Relaxed structures from a DFT study of Bi on Ta's site at the 1/2⟨111⟩ edge dislocation in Ta (Im-3m)

They can include metastable forms and reference structures, such as a clean host or a free molecule. Learned potentials proposed many of the starting structures, and made any amorphous part.

The defect in the dipole's cell (BiTa413), relaxed in PBEsol with the first 232 atoms held:
414
Lattice="32.7401 0 0 0.522 27.8847 -2.6796 0 0 8.0389" pbc="T T T"
Ta 25.494 17.116 -1.394
Ta 26.711 21.93 -1.378
Ta 26.803 26.438 -1.357
Ta 23.833 26.528 -1.364
Ta 3.021 26.77 -1.357
Ta 28.187 17.083 -1.33
Ta 30.885 17.22 -1.304
Ta 0.838 17.426 -1.303
Ta 29.965 21.97 -1.281
Ta 33.022 22.151 -1.322
Ta 29.767 26.477 -1.339
Ta 32.755 26.607 -1.344
Ta 24.707 19.549 -0.19
Ta 6.184 5.792 -0.051
Ta 9.29 5.956 -0.074
Ta 5.526 10.532 -0.064
Ta 27.271 0.84 -0.009
Ta 24.329 0.877 -0.025
Ta 30.217 0.892 0.003
Ta 0.45 1.016 0.001
Ta 21.366 0.99 -0.026
Ta 3.452 1.175 -0.011
Ta 24.4 5.441 -0.013
Ta 27.278 5.415 -0.011
Ta 30.16 5.448 -0.01
Ta 0.31 5.53 -0.017
Ta 21.514 5.519 -0.007
Ta 3.221 5.647 -0.031
Ta 18.609 5.633 0.006
Ta 15.654 5.775 0.022
Ta 24.496 10.09 -0.008
Ta 27.282 10.057 -0.012
Ta 30.071 10.093 -0.016
Ta 21.73 10.191 0.004
Ta 32.836 10.195 -0.029
Ta 2.827 10.346 -0.049
Ta 18.999 10.337 0.022
Ta 27.287 14.749 -0.013
Ta 24.538 14.805 -0.042
Ta 30.036 14.803 0.017
Ta 32.749 14.962 0.012
Ta 27.296 19.495 -0.019
Ta 25.784 24.198 -0.024
Ta 28.8 24.193 -0.001
Ta 31.823 24.31 0.005
Ta 2.1 24.481 -0.013
Ta 12.561 5.95 0.053
Ta 32.509 19.768 0.077
Ta 29.882 19.544 0.167
Ta 7.46 8.271 1.176
Ta 10.058 8.4 1.231
Ta 26.304 3.124 1.326
Ta 29.222 3.143 1.336
Ta 23.382 3.18 1.318
Ta 32.152 3.226 1.341
Ta 20.44 3.291 1.316
Ta 2.375 3.358 1.334
Ta 17.459 3.445 1.331
Ta 5.379 3.523 1.317
Ta 14.437 3.62 1.349
Ta 8.407 3.675 1.308
Ta 11.422 3.705 1.332
Ta 26.337 7.727 1.329
Ta 29.168 7.74 1.324
Ta 23.509 7.775 1.338
Ta 31.992 7.807 1.313
Ta 2.052 7.918 1.29
Ta 4.8 8.064 1.252
Ta 26.363 12.407 1.323
Ta 29.122 12.422 1.332
Ta 23.611 12.481 1.321
Ta 31.87 12.525 1.331
Ta 1.853 12.686 1.319
Ta 26.391 17.084 1.301
Ta 24.613 21.978 1.26
Ta 27.791 26.436 1.332
Ta 24.826 26.488 1.315
Ta 30.761 26.514 1.341
Ta 1.018 26.662 1.331
Ta 20.7 7.869 1.353
Ta 17.931 8 1.388
Ta 15.235 8.176 1.435
Ta 29.084 17.113 1.366
Ta 31.781 17.29 1.379
Ta 1.737 17.488 1.371
Ta 27.856 21.93 1.352
Ta 31.011 22.037 1.38
Ta 1.268 22.199 1.351
Ta 12.629 8.385 1.503
Ta 25.575 19.501 2.494
Ta 4.202 5.692 2.644
Ta 7.202 5.856 2.614
Ta 10.363 5.958 2.646
Ta 1.011 10.242 2.645
Ta 3.728 10.404 2.624
Ta 6.424 10.602 2.617
Ta 25.45 14.774 2.645
Ta 23.775 24.265 2.647
Ta 28.251 0.848 2.677
Ta 22.357 0.944 2.652
Ta 25.311 0.855 2.658
Ta 31.204 0.927 2.684
Ta 1.449 1.067 2.677
Ta 4.454 1.229 2.664
Ta 25.359 5.426 2.667
Ta 28.238 5.42 2.67
Ta 22.477 5.488 2.669
Ta 31.122 5.47 2.668
Ta 1.277 5.566 2.659
Ta 19.581 5.592 2.681
Ta 16.645 5.724 2.694
Ta 13.601 5.907 2.734
Ta 25.423 10.071 2.669
Ta 28.213 10.061 2.667
Ta 30.996 10.12 2.661
Ta 22.649 10.151 2.679
Ta 19.905 10.285 2.695
Ta 28.207 14.755 2.678
Ta 30.944 14.846 2.698
Ta 0.909 15.026 2.688
Ta 0.666 19.828 2.743
Ta 26.79 24.183 2.664
Ta 29.805 24.215 2.688
Ta 32.833 24.369 2.678
Ta 28.145 19.488 2.77
Ta 30.743 19.623 2.818
Ta 8.321 8.349 3.827
Ta 5.696 8.124 3.917
Ta 25.653 21.937 3.944
Ta 27.276 3.122 4.009
Ta 21.424 3.248 3.995
Ta 24.357 3.154 4
Ta 30.196 3.165 4.017
Ta 0.395 3.265 4.02
Ta 3.371 3.411 4.008
Ta 18.457 3.39 4.005
Ta 6.389 3.582 3.99
Ta 15.448 3.561 4.022
Ta 9.412 3.696 3.997
Ta 12.428 3.689 4.02
Ta 27.281 7.724 4.008
Ta 0.189 7.84 3.988
Ta 21.633 7.833 4.026
Ta 24.45 7.754 4.015
Ta 30.111 7.757 4.001
Ta 2.975 7.963 3.957
Ta 10.906 8.393 4.021
Ta 24.526 12.447 4
Ta 27.283 12.402 4.006
Ta 30.04 12.447 4.013
Ta 21.789 12.573 4.006
Ta 32.78 12.575 4.008
Ta 2.755 12.745 3.994
Ta 27.288 17.072 4.005
Ta 24.593 17.164 3.961
Ta 32.027 22.1 4.046
Ta 28.777 26.449 4.018
Ta 25.816 26.456 3.996
Ta 22.84 26.574 3.997
Ta 31.755 26.557 4.019
Ta 2.019 26.716 4.007
Ta 18.849 7.953 4.055
Ta 16.126 8.109 4.093
Ta 29.986 17.161 4.052
Ta 32.679 17.36 4.059
Ta 28.924 21.933 4.071
Ta 13.497 8.335 4.184
Ta 26.445 19.487 5.234
Ta 26.291 0.843 5.343
Ta 23.344 0.906 5.332
Ta 20.37 1.039 5.337
Ta 26.318 5.417 5.347
Ta 29.198 5.43 5.35
Ta 23.439 5.462 5.347
Ta 32.085 5.498 5.346
Ta 2.246 5.605 5.333
Ta 5.189 5.74 5.317
Ta 8.249 5.922 5.276
Ta 26.352 10.06 5.348
Ta 29.143 10.073 5.346
Ta 31.918 10.155 5.336
Ta 1.921 10.292 5.318
Ta 4.627 10.466 5.299
Ta 23.631 14.848 5.316
Ta 26.367 14.756 5.335
Ta 24.78 24.224 5.327
Ta 29.233 0.866 5.36
Ta 32.195 0.968 5.363
Ta 2.45 1.121 5.352
Ta 20.549 5.554 5.356
Ta 17.63 5.677 5.368
Ta 14.644 5.837 5.394
Ta 11.507 5.959 5.377
Ta 23.571 10.117 5.355
Ta 20.815 10.236 5.369
Ta 29.124 14.773 5.369
Ta 31.848 14.901 5.376
Ta 1.809 15.088 5.364
Ta 27.793 24.181 5.35
Ta 30.811 24.254 5.37
Ta 1.099 24.425 5.352
Ta 29.014 19.499 5.517
Ta 31.619 19.701 5.46
Ta 9.189 8.391 6.52
Ta 3.892 8.011 6.624
Ta 6.586 8.191 6.572
Ta 25.331 3.135 6.682
Ta 28.249 3.129 6.692
Ta 22.405 3.211 6.675
Ta 31.172 3.193 6.699
Ta 1.382 3.31 6.697
Ta 19.451 3.338 6.679
Ta 4.373 3.466 6.682
Ta 16.456 3.501 6.696
Ta 7.401 3.637 6.664
Ta 10.419 3.708 6.684
Ta 13.432 3.663 6.708
Ta 25.393 7.737 6.691
Ta 28.225 7.728 6.686
Ta 22.569 7.802 6.701
Ta 31.052 7.78 6.677
Ta 1.123 7.877 6.66
Ta 19.771 7.909 6.722
Ta 25.444 12.422 6.681
Ta 28.203 12.407 6.689
Ta 22.698 12.524 6.682
Ta 30.956 12.482 6.692
Ta 0.948 12.629 6.683
Ta 3.656 12.804 6.67
Ta 17.023 8.051 6.76
Ta 14.357 8.252 6.83
Ta 11.758 8.401 6.805
Ta 22.805 17.295 -1.4
Ta 20.111 17.486 -1.39
Ta 17.39 17.646 -1.37
Ta 14.651 17.75 -1.352
Ta 23.572 22.047 -1.399
Ta 20.578 22.212 -1.37
Ta 17.659 22.329 -1.36
Ta 20.841 26.684 -1.353
Ta 6.011 26.925 -1.369
Ta 8.973 27.027 -1.37
Ta 11.919 27.059 -1.352
Ta 3.539 17.598 -1.323
Ta 6.279 17.728 -1.339
Ta 11.822 17.73 -1.308
Ta 9.053 17.802 -1.346
Ta 3.22 22.287 -1.338
Ta 6.117 22.398 -1.348
Ta 14.782 22.442 -1.342
Ta 9 22.467 -1.349
Ta 11.858 22.569 -1.303
Ta 17.845 26.848 -1.34
Ta 14.87 26.989 -1.336
Ta 8.218 10.727 -0.056
Ta 22.083 19.775 -0.096
Ta 19.364 19.931 -0.052
Ta 18.373 1.147 -0.013
Ta 6.456 1.333 -0.025
Ta 15.373 1.315 -0.001
Ta 9.432 1.444 -0.023
Ta 12.394 1.437 0
Ta 16.303 10.519 0.038
Ta 13.613 10.716 0.034
Ta 10.916 10.813 -0.006
Ta 21.827 14.963 -0.037
Ta 2.707 15.146 0.001
Ta 19.13 15.143 -0.025
Ta 5.419 15.313 -0.012
Ta 16.425 15.306 -0.006
Ta 8.155 15.439 -0.018
Ta 10.909 15.446 0.006
Ta 13.679 15.436 -0.011
Ta 2.488 19.928 0.038
Ta 16.588 20.049 -0.033
Ta 5.276 20.051 0.009
Ta 8.093 20.13 -0.007
Ta 10.909 20.157 -0.033
Ta 22.764 24.323 -0.026
Ta 19.758 24.497 -0.008
Ta 5.072 24.627 -0.024
Ta 16.797 24.645 0.006
Ta 8.006 24.728 -0.021
Ta 13.853 24.736 -0.011
Ta 10.917 24.804 0.003
Ta 13.795 20.131 0.088
Ta 20.885 12.624 1.331
Ta 18.181 12.797 1.346
Ta 4.554 12.864 1.307
Ta 7.259 13.043 1.298
Ta 9.997 13.129 1.317
Ta 12.755 13.11 1.349
Ta 23.698 17.223 1.28
Ta 21.012 17.427 1.284
Ta 4.45 17.648 1.349
Ta 18.309 17.596 1.302
Ta 15.559 17.732 1.316
Ta 7.204 17.765 1.335
Ta 9.994 17.822 1.332
Ta 12.784 17.799 1.327
Ta 21.568 22.162 1.303
Ta 4.189 22.326 1.336
Ta 18.632 22.295 1.314
Ta 7.084 22.421 1.328
Ta 15.73 22.398 1.328
Ta 9.973 22.467 1.326
Ta 12.85 22.47 1.33
Ta 21.843 26.628 1.322
Ta 4.02 26.826 1.319
Ta 18.845 26.795 1.334
Ta 15.857 26.948 1.342
Ta 7.002 26.967 1.312
Ta 9.956 27.045 1.32
Ta 12.9 27.033 1.339
Ta 15.481 12.98 1.357
Ta 9.121 10.775 2.63
Ta 22.73 14.902 2.639
Ta 22.973 19.71 2.56
Ta 20.278 19.886 2.605
Ta 17.51 20.014 2.646
Ta 11.832 20.157 2.558
Ta 19.374 1.096 2.662
Ta 16.375 1.262 2.674
Ta 7.448 1.38 2.654
Ta 13.386 1.403 2.68
Ta 10.418 1.456 2.665
Ta 17.201 10.453 2.714
Ta 14.511 10.657 2.714
Ta 11.814 10.797 2.696
Ta 20.033 15.083 2.65
Ta 3.611 15.205 2.676
Ta 17.333 15.257 2.667
Ta 6.331 15.363 2.665
Ta 14.608 15.366 2.659
Ta 9.074 15.459 2.66
Ta 11.843 15.476 2.679
Ta 3.412 19.972 2.703
Ta 6.211 20.082 2.676
Ta 9.024 20.145 2.674
Ta 14.715 20.104 2.68
Ta 20.756 24.442 2.666
Ta 3.096 24.533 2.662
Ta 17.779 24.598 2.679
Ta 6.055 24.666 2.654
Ta 14.844 24.746 2.661
Ta 8.977 24.753 2.655
Ta 11.904 24.765 2.677
Ta 19.082 12.736 4.021
Ta 5.454 12.928 3.983
Ta 16.382 12.92 4.035
Ta 8.167 13.082 3.98
Ta 10.916 13.13 4.009
Ta 13.667 13.07 4.04
Ta 21.91 17.363 3.96
Ta 2.635 17.546 4.044
Ta 19.217 17.541 3.972
Ta 5.367 17.69 4.021
Ta 13.739 17.7 3.962
Ta 16.486 17.683 3.99
Ta 8.137 17.792 4.009
Ta 10.91 17.811 4.004
Ta 22.561 22.112 3.974
Ta 2.246 22.244 4.026
Ta 19.606 22.258 3.988
Ta 5.161 22.365 4.009
Ta 8.052 22.44 4.005
Ta 16.706 22.374 4
Ta 10.922 22.487 4
Ta 13.847 22.544 3.963
Ta 19.844 26.739 4.011
Ta 5.019 26.877 3.995
Ta 16.851 26.899 4.027
Ta 7.99 27 3.993
Ta 13.882 27.025 4.026
Ta 10.936 27.056 4.005
Ta 23.85 19.632 5.202
Ta 17.375 1.206 5.349
Ta 5.455 1.286 5.338
Ta 8.442 1.416 5.334
Ta 7.32 10.672 5.3
Ta 10.018 10.803 5.327
Ta 20.929 15.025 5.327
Ta 18.23 15.201 5.341
Ta 7.245 15.405 5.34
Ta 10.002 15.476 5.346
Ta 21.192 19.835 5.276
Ta 18.477 19.972 5.314
Bi 12.81 20.147 5.343
Ta 15.746 20.082 5.335
Ta 9.871 20.158 5.349
Ta 21.758 24.385 5.34
Ta 4.086 24.582 5.337
Ta 7.035 24.699 5.334
Ta 9.961 24.761 5.339
Ta 14.379 1.361 5.358
Ta 11.407 1.454 5.354
Ta 18.098 10.394 5.389
Ta 15.405 10.586 5.397
Ta 12.712 10.764 5.389
Ta 4.515 15.26 5.351
Ta 12.763 15.445 5.354
Ta 15.509 15.357 5.352
Ta 1.572 19.88 5.41
Ta 4.339 20.014 5.374
Ta 7.111 20.107 5.356
Ta 18.763 24.549 5.358
Ta 15.806 24.677 5.362
Ta 12.879 24.767 5.352
Ta 19.982 12.68 6.695
Ta 17.282 12.854 6.708
Ta 6.354 12.988 6.658
Ta 14.578 13.031 6.718
Ta 9.079 13.114 6.663
Ta 11.839 13.121 6.696

The defect in the perfect supercell (BiTa215), relaxed in PBEsol with the first 40 atoms held:
216
Lattice="22.7373 0 0 11.3687 20.8855 4.0194 0 0 8.0389" pbc="T T T"
Ta 14.211 0 0
Ta 15.158 0 2.68
Ta 15.158 9.283 2.68
Ta 9.474 13.924 2.68
Ta 12.316 13.924 2.68
Ta 15.158 13.924 2.68
Ta 18 13.924 2.68
Ta 14.211 2.321 4.019
Ta 14.211 6.962 4.019
Ta 14.211 11.603 4.019
Ta 22.737 16.244 4.019
Ta 25.58 16.244 4.019
Ta 28.422 16.244 4.019
Ta 13.263 0 5.359
Ta 13.263 9.283 5.359
Ta 10.421 13.924 5.359
Ta 13.263 13.924 5.359
Ta 16.106 13.924 5.359
Ta 18.948 13.924 5.359
Ta 24.632 18.565 5.359
Ta 27.474 18.565 5.359
Ta 12.316 11.603 6.699
Ta 15.158 11.603 6.699
Ta 20.843 16.244 6.699
Ta 23.685 16.244 6.699
Ta 26.527 16.244 6.699
Ta 29.369 16.244 6.699
Ta 14.211 9.283 8.039
Ta 11.369 13.924 8.039
Ta 14.211 13.924 8.039
Ta 17.053 13.924 8.039
Ta 25.58 18.565 8.039
Ta 13.263 11.603 9.379
Ta 16.106 11.603 9.379
Ta 21.79 16.244 9.379
Ta 24.632 16.244 9.379
Ta 27.474 16.244 9.379
Ta 30.316 16.244 9.379
Ta 23.685 18.565 10.719
Ta 26.527 18.565 10.719
Ta 17.051 -0.001 0
Ta 7.577 2.318 1.344
Ta 10.42 2.315 1.342
Ta 13.265 2.32 1.34
Ta 16.101 2.32 1.339
Ta 18.941 2.317 1.342
Ta 21.782 2.313 1.343
Ta 4.748 6.975 1.346
Ta 7.575 6.959 1.341
Ta 10.42 6.965 1.343
Ta 13.266 6.962 1.341
Ta 18.941 6.968 1.341
Ta 21.78 6.973 1.344
Ta 1.867 2.221 1.386
Ta 4.753 2.299 1.35
Ta 24.6 7.059 1.382
Ta 12.315 -0.001 2.68
Ta 17.998 -0.001 2.679
Ta 20.835 -0.002 2.679
Ta 6.645 4.639 2.679
Ta 9.477 4.639 2.687
Ta 12.319 4.641 2.68
Ta 15.157 4.641 2.68
Ta 18 4.643 2.681
Ta 20.841 4.642 2.676
Ta 23.67 4.642 2.655
Ta 6.643 9.289 2.683
Ta 9.478 9.284 2.68
Ta 12.315 9.283 2.679
Ta 17.997 9.285 2.68
Ta 20.833 9.289 2.68
Ta 23.67 9.32 2.694
Ta 26.529 9.284 2.673
Ta 20.842 13.926 2.681
Ta 23.684 13.927 2.683
Ta 3.826 4.638 2.789
Ta 2.842 2.307 4.021
Ta 5.684 2.317 4.021
Ta 8.53 2.317 4.021
Ta 11.373 2.32 4.02
Ta 17.049 2.32 4.018
Ta 19.893 2.32 4.019
Ta 22.738 2.32 4.019
Ta 5.683 6.963 4.019
Ta 8.529 6.963 4.02
Ta 11.372 6.962 4.021
Ta 17.049 6.963 4.019
Ta 19.892 6.966 4.017
Ta 22.738 6.965 4.018
Ta 25.58 6.976 4.017
Ta 8.528 11.605 4.017
Ta 11.371 11.605 4.02
Ta 17.051 11.606 4.018
Ta 19.892 11.607 4.022
Ta 22.734 11.608 4.019
Ta 25.579 11.605 4.02
Ta 28.421 11.607 4.018
Ta 11.367 16.242 4.021
Ta 14.211 16.239 4.018
Ta 17.053 16.24 4.019
Ta 19.894 16.247 4.02
Ta 31.264 16.245 4.019
Ta 14.21 20.868 4.019
Ta 17.054 20.88 4.023
Ta 19.9 20.882 4.022
Ta 22.74 20.883 4.019
Ta 24.596 4.646 5.25
Ta 27.489 9.32 5.343
Ta 1.893 -0.002 5.365
Ta 16.106 0 5.36
Ta 18.943 -0.001 5.359
Ta 4.751 4.64 5.383
Ta 7.581 4.641 5.362
Ta 10.421 4.64 5.358
Ta 13.265 4.642 5.358
Ta 16.102 4.642 5.359
Ta 18.944 4.643 5.351
Ta 21.776 4.643 5.359
Ta 7.586 9.284 5.36
Ta 10.423 9.283 5.36
Ta 16.106 9.283 5.359
Ta 18.944 9.286 5.358
Ta 21.778 9.29 5.352
Ta 24.632 9.285 5.365
Ta 7.581 13.926 5.359
Ta 21.79 13.927 5.36
Ta 24.631 13.93 5.361
Ta 27.475 13.927 5.356
Ta 10.418 18.563 5.357
Ta 13.263 18.552 5.356
Ta 16.108 18.555 5.359
Ta 18.95 18.562 5.36
Ta 21.792 18.564 5.359
Ta 30.313 18.562 5.361
Ta 3.822 2.223 6.657
Ta 6.641 2.309 6.695
Ta 9.481 2.314 6.698
Ta 12.32 2.32 6.7
Ta 15.156 2.321 6.698
Ta 18.002 2.318 6.696
Ta 20.846 2.324 6.697
Ta 23.674 2.307 6.692
Ta 6.64 6.969 6.696
Ta 9.48 6.965 6.697
Ta 12.321 6.962 6.7
Ta 15.156 6.963 6.698
Ta 18.001 6.968 6.696
Ta 20.845 6.964 6.695
Ta 23.668 6.984 6.689
Ta 26.553 7.061 6.653
Ta 6.635 11.605 6.702
Ta 9.477 11.606 6.698
Ta 17.998 11.605 6.7
Ta 20.841 11.606 6.698
Ta 23.682 11.614 6.699
Ta 26.527 11.616 6.702
Ta 9.472 16.242 6.7
Ta 12.315 16.241 6.702
Ta 15.159 16.238 6.697
Ta 18.001 16.241 6.698
Ta 12.301 20.847 6.716
Ta 15.158 20.883 6.693
Ta 18.012 20.877 6.707
Ta 20.846 20.882 6.7
Ta -0.002 -0.001 8.038
Ta 19.893 -0.001 8.038
Bi 2.842 4.641 8.039
Ta 5.794 4.636 8.043
Ta 8.568 4.64 8.044
Ta 11.371 4.641 8.039
Ta 14.211 4.641 8.039
Ta 17.05 4.642 8.039
Ta 19.854 4.643 8.034
Ta 22.628 4.646 8.034
Ta 5.686 9.284 8.04
Ta 8.528 9.283 8.04
Ta 11.371 9.283 8.039
Ta 17.051 9.285 8.039
Ta 19.89 9.286 8.036
Ta 22.736 9.287 8.035
Ta 25.58 9.3 8.039
Ta 8.526 13.923 8.04
Ta 19.896 13.922 8.038
Ta 22.737 13.928 8.04
Ta 25.579 13.929 8.041
Ta 28.423 13.927 8.038
Ta 11.369 18.561 8.04
Ta 14.212 18.563 8.038
Ta 17.056 18.56 8.039
Ta 19.898 18.561 8.037
Ta 22.74 18.562 8.04
Ta 28.419 18.563 8.038
Ta 31.262 18.563 8.041
Ta 16.101 6.963 9.377
Ta 7.582 11.605 9.378
Ta 10.423 11.604 9.378
Ta 18.945 11.607 9.38
Ta 21.787 11.607 9.372
Ta 24.633 11.616 9.375
Ta 27.477 11.611 9.378
Ta 10.42 16.243 9.38
Ta 13.263 16.239 9.379
Ta 16.106 16.241 9.375
Ta 18.948 16.242 9.377
Ta 16.121 20.848 9.364
Ta 18.958 20.879 9.379
Ta 21.793 20.883 9.378
Ta 33.147 20.879 9.375
Ta 26.527 13.928 10.718
Ta 29.371 13.925 10.718
Ta 12.313 18.557 10.72
Ta 15.158 18.552 10.722
Ta 18.004 18.561 10.725
Ta 20.846 18.561 10.718
Ta 29.367 18.565 10.719
Ta 32.208 18.563 10.719
